Relaxed surfaces of NiPd2Te2 (Ibam)

Miller indices refer to the conventional cell with roughly a = 6.4 Å, b = 11.4 Å, c = 5.1 Å. A slab's termination, or an adsorbate's site, needn't be the most stable one. Unless it was free, the lattice is the bulk crystal's, which may come from another functional.

A (110) slab (4 Ni, 8 Pd and 8 Te atoms), relaxed in r2SCAN:
20
Lattice="5.1234 0 0 2.5617 6.5542 0 0 0 25.0987" pbc="T T F"
Pd 2.562 6.194 7.472
Te 2.562 0.423 7.631
Pd 5.123 4.482 8.568
Te 2.562 4.399 9.326
Ni 1.277 0.031 9.884
Ni 3.847 0.031 9.884
Te 5.123 2.17 10.095
Pd 2.562 2.166 11.208
Te 5.123 5.804 11.861
Pd 5.123 0.108 12.486
Pd 5.123 2.978 12.613
Te 2.562 3.836 13.238
Pd 2.562 0.92 13.891
Te 5.123 0.916 15.003
Ni 1.277 3.055 15.215
Ni 3.847 3.055 15.215
Te 5.123 5.241 15.773
Pd 2.562 5.158 16.531
Te 2.562 2.663 17.468
Pd 5.123 3.445 17.627

A (110) slab with O added as an adsorbate (8 Ni, 1 O, 16 Pd and 16 Te atoms), relaxed in r2SCAN with the first 20 atoms held:
41
Lattice="2.5617 6.5542 0 -7.6852 6.5542 0 0 0 25.0987" pbc="T T F"
Pd -2.562 6.194 6.222
Pd -5.123 12.749 6.222
Te -5.123 6.977 6.381
Te 0 6.977 6.381
Pd -5.123 4.482 7.318
Pd 0 4.482 7.318
Te -2.562 4.399 8.076
Te -5.123 10.953 8.076
Ni -6.409 6.585 8.634
Ni -3.838 6.585 8.634
Ni -1.285 6.585 8.634
Ni 1.285 6.585 8.634
Te 0 2.17 8.845
Te -2.562 8.724 8.845
Pd -5.123 8.72 9.958
Pd 0 8.72 9.958
Te -5.123 5.804 10.611
Te 0 5.804 10.611
Pd 0 0.108 11.236
Pd -2.562 6.662 11.236
Pd -0.003 3.007 11.357
Pd -2.564 9.547 11.363
Te -2.568 3.815 12.032
Te -5.121 10.387 12.023
Pd -0.001 7.448 12.671
Pd -5.123 7.473 12.699
Te -0.034 1.01 13.703
Te -2.526 7.541 13.727
Ni -1.271 3.184 14.049
Ni -6.402 9.711 14.036
Ni -3.839 9.708 14.03
Ni -1.289 9.74 14.058
Te 0.034 5.34 14.63
Te -5.16 5.356 14.616
Pd -2.565 5.343 15.236
Pd -5.13 12.2 15.453
Pd -0.039 2.114 16.132
Pd -2.525 8.687 16.126
Te -5.124 9.134 16.166
Te -2.56 2.947 16.365
O -5.116 10.808 17.052

A (110) slab with O added as an adsorbate (8 Ni, 1 O, 16 Pd and 16 Te atoms), relaxed in r2SCAN with the first 20 atoms held:
41
Lattice="2.5617 6.5542 0 -7.6852 6.5542 0 0 0 25.0987" pbc="T T F"
Pd -2.562 6.194 6.222
Pd -5.123 12.749 6.222
Te -5.123 6.977 6.381
Te 0 6.977 6.381
Pd -5.123 4.482 7.318
Pd 0 4.482 7.318
Te -2.562 4.399 8.076
Te -5.123 10.953 8.076
Ni -6.409 6.585 8.634
Ni -3.838 6.585 8.634
Ni -1.285 6.585 8.634
Ni 1.285 6.585 8.634
Te 0 2.17 8.845
Te -2.562 8.724 8.845
Pd -5.123 8.72 9.958
Pd 0 8.72 9.958
Te -5.123 5.804 10.611
Te 0 5.804 10.611
Pd 0 0.108 11.236
Pd -2.562 6.662 11.236
Pd 0 3 11.344
Pd -2.568 9.531 11.37
Te -2.559 3.841 11.991
Te -5.14 10.405 12.002
Pd -5.137 7.481 12.64
Pd -0.006 7.477 12.632
Te -0.087 0.969 13.723
Te -2.484 7.439 13.737
Ni -1.324 3.11 13.989
Ni -6.374 9.609 13.979
Ni -3.825 9.563 13.96
Ni -1.314 9.622 13.982
Te -5.162 5.277 14.465
Te 0.078 5.076 14.959
Pd -2.603 5.189 15.229
Pd -5.014 12.232 15.494
Te -5.061 8.978 16.065
Pd 0 2.531 16.16
Te -2.669 2.716 16.258
Pd -2.542 10.117 16.435
O -4.682 10.653 16.99

A (110) slab (8 Ni, 16 Pd and 16 Te atoms), relaxed in r2SCAN with the first 20 atoms held:
40
Lattice="2.5617 6.5542 0 -7.6852 6.5542 0 0 0 25.0987" pbc="T T F"
Pd -2.562 6.194 6.222
Pd -5.123 12.749 6.222
Te -5.123 6.977 6.381
Te 0 6.977 6.381
Pd -5.123 4.482 7.318
Pd 0 4.482 7.318
Te -2.562 4.399 8.076
Te -5.123 10.953 8.076
Ni -6.409 6.585 8.634
Ni -3.838 6.585 8.634
Ni -1.285 6.585 8.634
Ni 1.285 6.585 8.634
Te 0 2.17 8.845
Te -2.562 8.724 8.845
Pd -5.123 8.72 9.958
Pd 0 8.72 9.958
Te -5.123 5.804 10.611
Te 0 5.804 10.611
Pd 0 0.108 11.236
Pd -2.562 6.662 11.236
Pd -0.001 2.987 11.369
Pd -2.562 9.542 11.369
Te -2.562 3.816 12.012
Te -5.124 10.371 12.012
Pd -5.125 7.471 12.668
Pd -0.002 7.47 12.668
Te -0.002 1.003 13.742
Te -2.563 7.557 13.743
Ni -1.28 3.178 14.024
Ni -6.405 9.732 14.027
Ni -3.842 9.733 14.024
Ni -1.282 9.733 14.027
Te -5.125 5.346 14.597
Te -0.001 5.345 14.597
Pd -2.563 5.341 15.264
Pd -5.125 11.895 15.266
Pd -0.002 2.149 16.125
Pd -2.564 8.706 16.125
Te -2.563 2.901 16.316
Te -5.125 9.456 16.317
